Relaxed surfaces of RbTlCa6Nb16O32 (P1)

Miller indices refer to the conventional cell with roughly a = 24.8 Å, b = 5.9 Å, c = 5.1 Å, alpha = 90.0°, beta = 91.6°, gamma = 93.4°. A slab's termination, or an adsorbate's site, needn't be the most stable one. Unless it was free, the lattice is the bulk crystal's, which may come from another functional.

A (-121) slab (30 Ca, 80 Nb, 160 O, 5 Rb and 5 Tl atoms), relaxed in r2SCAN with the first 96 atoms held:
280
Lattice="11.7764 0 0 -4.5478 24.7394 0 0 0 28.4598" pbc="T T F"
Nb -0.316 2.999 11.974
Nb 2.624 2.98 11.967
Nb 5.572 2.98 11.974
Nb 8.512 2.999 11.967
O 3.869 23.085 12.223
O 6.794 23.084 12.189
O -2.01 23.177 12.234
O 0.898 23.174 12.17
O 3.877 20.488 12.334
O 6.785 20.486 12.272
O -2.019 20.577 12.314
O 0.907 20.576 12.284
Ca 6.815 5.973 12.437
Tl -1.66 12.393 12.393
Nb -1.93 15.927 12.428
Nb 1.007 15.917 12.414
Nb 3.973 15.926 12.396
Nb 6.927 15.929 12.422
Ca 0.92 0.06 12.651
Ca 2.261 18.885 12.882
Ca 10.106 5.997 13.035
Ca 4.218 0.083 13.267
Nb -0.418 8.964 13.506
Nb 2.516 8.951 13.491
Nb 5.436 8.951 13.493
Nb 8.393 8.96 13.521
Rb 2.348 12.496 13.485
Ca 5.553 18.908 13.483
O -0.317 4.306 13.635
O 2.609 4.305 13.604
O 5.581 4.396 13.646
O 8.49 4.394 13.584
O -0.307 1.707 13.748
O 2.6 1.705 13.684
O 5.573 1.798 13.73
O 8.498 1.797 13.695
Nb 0.907 21.882 13.944
Nb 6.795 21.902 13.944
O 3.941 17.328 14.022
Nb -2.033 21.902 13.951
Nb 3.855 21.883 13.952
O 3.961 14.776 14.146
O -1.938 17.248 14.056
O 1.038 17.332 14.093
O 6.911 17.252 14.076
O -1.927 14.755 14.159
O 1.019 14.792 14.167
O 6.898 14.761 14.152
O 1.039 10.202 14.31
O 3.98 10.2 14.314
O 6.914 10.199 14.296
O 9.868 10.222 14.3
O 3.999 7.648 14.44
O 6.901 7.65 14.367
O 1.027 7.719 14.384
O 9.875 7.729 14.403
Nb 1.146 3.075 14.517
Nb 4.086 3.094 14.509
Nb 7.034 3.094 14.516
Nb 9.974 3.075 14.51
O 2.368 23.179 14.731
O -3.528 23.269 14.713
O 2.359 20.58 14.815
O -3.518 20.67 14.826
O -0.557 23.18 14.766
O 5.341 23.272 14.776
Tl 5.691 12.488 14.936
Nb -0.453 16.02 14.939
O -0.549 20.583 14.877
O 5.332 20.671 14.857
Ca 2.39 6.068 14.98
Nb 2.501 16.024 14.964
Nb 5.421 16.022 14.97
Nb 8.358 16.012 14.957
Ca 8.271 0.155 15.194
Ca -2.164 18.98 15.425
Ca 5.68 6.092 15.578
Ca 11.569 0.177 15.809
Nb 1.01 9.046 16.036
Nb 9.867 9.046 16.033
Nb 6.933 9.059 16.048
Rb -2.077 12.591 16.028
Ca 1.127 19.003 16.025
O 9.96 4.4 16.147
O 4.064 4.489 16.127
Nb 3.967 9.055 16.063
O 9.951 1.8 16.227
O 4.072 1.892 16.238
O 7.033 4.401 16.177
O 1.156 4.491 16.189
O 7.043 1.802 16.291
O 1.147 1.893 16.272
Nb -3.519 21.977 16.487
Nb -0.571 21.978 16.494
Nb 2.369 21.997 16.486
Nb 5.317 21.997 16.493
Ca 7.053 5.611 8.158
Rb -0.629 12.507 8.22
Ca 1.164 0.08 8.409
Nb -0.407 8.786 8.48
Nb 2.507 8.803 8.489
Nb 5.427 8.835 8.5
Nb 8.462 8.833 8.498
O 8.48 4.074 8.643
Ca 2.5 18.567 8.636
O 5.55 1.612 8.749
O 2.593 1.665 8.736
O -0.34 4.136 8.662
O 5.612 4.112 8.658
O 2.659 4.198 8.749
O -0.276 1.634 8.752
O 8.545 1.549 8.853
Nb -1.996 21.698 8.959
Nb 0.908 21.689 8.956
Nb 3.895 21.713 8.96
Nb 6.798 21.721 8.955
O 1.032 10.067 9.129
O 3.981 10.083 9.135
O 6.952 10.059 9.088
O 1.065 17.032 9.079
O 3.931 17.035 9.086
O 6.891 17.028 9.095
O 9.864 7.521 9.183
O 4.011 7.558 9.21
O 6.939 7.57 9.225
O 9.913 10.077 9.155
O 1.028 14.537 9.165
O -1.903 14.606 9.178
O 3.964 14.552 9.178
O 6.911 14.604 9.168
O -1.895 17.069 9.19
O 1.077 7.469 9.26
Nb 7.046 2.82 9.419
Nb 4.098 2.912 9.392
Nb 9.989 2.882 9.395
Nb 1.158 2.978 9.412
O -0.578 23.031 9.586
O 5.376 23.018 9.641
O 2.425 23.087 9.633
O -3.467 20.379 9.731
O -0.515 20.446 9.733
O 5.315 20.431 9.684
O -3.49 23.018 9.716
Nb -0.412 15.804 9.809
Nb 5.411 15.779 9.782
Nb 8.38 15.779 9.757
O 2.399 20.458 9.81
Tl 2.712 12.53 9.88
Nb 2.491 15.768 9.858
Ca -0.512 5.858 9.963
Ca 5.377 0.005 10.176
Ca 2.863 5.858 10.275
Ca 6.722 18.732 10.393
Ca 8.726 0.03 10.514
Rb 6.765 12.415 10.717
Ca -1.73 18.736 10.706
Nb 1.051 8.88 10.971
Nb 4 8.914 10.975
Nb 6.939 8.872 10.95
Nb 9.862 8.869 10.971
O 1.145 1.727 11.148
O 4.115 4.181 11.089
O 7.033 4.188 11.06
O 1.15 4.305 11.075
O 9.998 4.297 11.117
O 4.109 1.621 11.219
O 7.034 1.611 11.177
O 10.005 1.736 11.181
Nb -3.493 21.777 11.41
Nb -0.559 21.815 11.435
Nb 2.396 21.816 11.409
Nb 5.33 21.776 11.437
O -0.443 17.128 11.519
O 2.483 17.139 11.497
O 8.372 17.2 11.459
O -0.468 14.679 11.594
O 2.499 14.65 11.624
O 5.458 14.723 11.577
O 8.383 14.708 11.554
O 5.464 17.229 11.556
O -0.432 10.106 11.741
O -0.449 7.562 11.805
O 2.534 7.641 11.797
O 5.452 7.635 11.809
O 2.509 10.133 11.756
O 5.474 10.127 11.758
O 8.405 10.116 11.755
O 8.42 7.556 11.872
O -0.477 17.416 16.599
O 2.471 14.849 16.697
O 5.424 14.842 16.71
O -0.469 14.863 16.692
O 8.36 14.882 16.713
O 2.475 17.338 16.657
O 5.4 17.34 16.661
O 8.391 17.419 16.659
O 5.442 10.33 16.833
O 2.472 7.757 16.908
O 8.379 7.829 16.933
O -0.436 10.269 16.907
O 2.47 10.263 16.884
O 8.403 10.283 16.862
Nb 2.611 3.201 17.024
Nb 8.501 3.161 17.026
O -0.424 7.774 17.005
O 5.453 7.843 16.966
Nb -0.342 3.2 17.051
Nb 5.546 3.16 17.051
O 3.832 23.355 17.242
O -2.059 20.678 17.345
O -2.064 23.241 17.279
O 6.796 23.25 17.313
O 0.907 23.366 17.285
O 6.791 20.672 17.387
O 0.908 20.787 17.402
O 3.826 20.794 17.372
Nb -1.929 16.098 17.486
Nb 0.998 16.078 17.504
Nb 3.934 16.07 17.485
Nb 6.888 16.106 17.486
Ca 9.679 6.235 17.754
Tl 1.187 12.421 17.826
Ca 3.762 0.207 17.949
Ca 1.226 6.258 18.083
Ca 5.081 19.119 18.191
Ca 7.113 0.232 18.286
Rb 5.304 12.647 18.525
Ca -3.308 19.104 18.519
O 5.543 4.517 18.648
Nb 5.451 9.236 18.6
Nb 8.354 9.152 18.623
O -0.345 1.961 18.746
O 8.457 4.534 18.728
O -0.367 4.602 18.73
Nb -0.459 9.195 18.695
Nb 2.559 9.214 18.685
O 5.517 1.89 18.827
O 2.565 1.96 18.82
O 2.627 4.549 18.778
O 8.521 1.946 18.875
Nb 6.783 21.998 19.049
Nb 0.894 22.157 19.042
Nb -2.049 22.094 19.065
Nb 3.843 22.064 19.068
O 6.872 17.493 19.214
O 9.841 7.915 19.285
O 1.023 10.413 19.26
O 3.967 10.416 19.289
O 9.828 10.402 19.311
O 6.96 10.457 19.3
O -1.977 14.862 19.259
O 3.962 14.89 19.312
O 6.873 14.896 19.286
O -1.936 17.412 19.301
O 0.985 17.363 19.271
O 3.919 17.418 19.254
O 4.014 7.94 19.359
O 1.045 7.985 19.363
O 6.874 7.955 19.369
O 1.002 14.883 19.408
Nb 1.144 3.258 19.505
Nb 4.047 3.265 19.5
Nb 7.034 3.287 19.504
Nb 9.938 3.28 19.502
O -0.605 23.426 19.609
O 5.282 20.778 19.713
O -3.56 23.341 19.709
O 5.348 23.311 19.724
O 2.391 23.364 19.712
Ca 5.448 6.415 19.803
O -3.496 20.839 19.799
O -0.542 20.898 19.814
O 2.328 20.862 19.8
Nb -0.541 16.074 19.953
Nb 2.522 16.117 19.959
Nb 8.335 16.127 19.972
Nb 5.43 16.171 19.973
Ca 11.324 0.157 20.05
Ca 0.885 19.357 20.273
Tl 8.565 12.066 20.413
